Relaxed structures: R-3m RbTmO2(0001) on P63/mmc MoSe2(0001)

2 cells of RbTmO2(0001) on 2 of MoSe2(0001), with [11-20] along [11-20]; the film is strained by −2.7% and −2.7% in the plane and +1.5% along its normal. The learned potential PET-MAD placed the film on the substrate, for up to three pairs of terminations. DFT then relaxed up to 6 Å on each side of the interface, with the rest of the substrate held and the rest of the film rigid, and the same atoms of each slab alone.

The interface (8 Mo, 12 O, 6 Rb, 16 Se and 6 Tm atoms), relaxed in r2SCAN+rVV10:
48
Lattice="3.31 0 0 0 5.733 0 0 0 60.48" pbc="T T F"
Se 1.66 0.955 7.422
Se 0.005 3.822 7.422
Mo 0.003 1.91 9.076
Mo 1.658 4.777 9.076
Se 1.657 0.954 10.725
Se 0.002 3.821 10.725
Se 0 1.911 14.01
Se 1.655 4.777 14.01
Mo 1.655 0.956 15.669
Mo 0 3.822 15.669
Se 0 1.911 17.329
Se 1.655 4.777 17.329
Se 1.655 0.956 20.573
Se 0 3.822 20.573
Mo 0 1.911 22.232
Mo 1.655 4.777 22.232
Se 1.655 0.956 23.891
Se 0 3.822 23.891
Se 3.267 1.941 27.171
Se 1.612 4.809 27.177
Mo 1.612 0.995 28.834
Mo 3.266 3.844 28.834
Se 3.267 1.939 30.495
Se 1.611 4.812 30.481
Rb 3.231 4.038 33.746
O 1.571 3.024 35.639
O 3.225 0.046 35.727
Tm 3.226 1.996 36.727
Tm 1.571 4.881 36.862
O 1.571 1.085 37.945
O 3.225 3.889 37.993
Rb 3.225 0.097 40.064
Rb 1.57 2.964 40.064
O 3.224 2.009 42.181
O 1.569 4.875 42.181
Tm 1.569 1.053 43.342
Tm 3.224 3.92 43.342
O 3.225 0.098 44.504
O 1.57 2.965 44.504
Rb 3.225 2.008 46.62
Rb 1.57 4.875 46.62
O 1.566 1.018 48.728
O 3.221 3.951 48.68
Tm 1.569 2.955 49.857
Tm 3.223 0.105 50
O 3.223 2.058 51.051
O 1.568 4.814 51.141
Rb 3.224 3.796 53.006

The strained slab of R-3m RbTmO2(0001) alone (12 O, 6 Rb and 6 Tm atoms), relaxed in r2SCAN+rVV10:
24
Lattice="3.31 0 0 0 5.733 0 0 0 33.6" pbc="T T F"
Rb 3.22 4.058 7.274
O 1.564 3.037 9.064
O 3.219 0.056 9.161
Tm 3.219 2.003 10.182
Tm 1.564 4.894 10.326
O 1.564 1.098 11.384
O 3.219 3.896 11.432
Rb 3.22 0.106 13.524
Rb 1.565 2.972 13.524
O 3.219 2.017 15.641
O 1.564 4.884 15.641
Tm 1.564 1.061 16.803
Tm 3.219 3.928 16.803
O 3.219 0.106 17.965
O 1.564 2.973 17.965
Rb 3.22 2.017 20.081
Rb 1.565 4.883 20.081
O 3.216 3.959 22.141
O 1.561 1.026 22.189
Tm 1.564 2.963 23.317
Tm 3.218 0.114 23.46
O 3.218 2.066 24.511
O 1.563 4.822 24.602
Rb 3.218 3.804 26.467
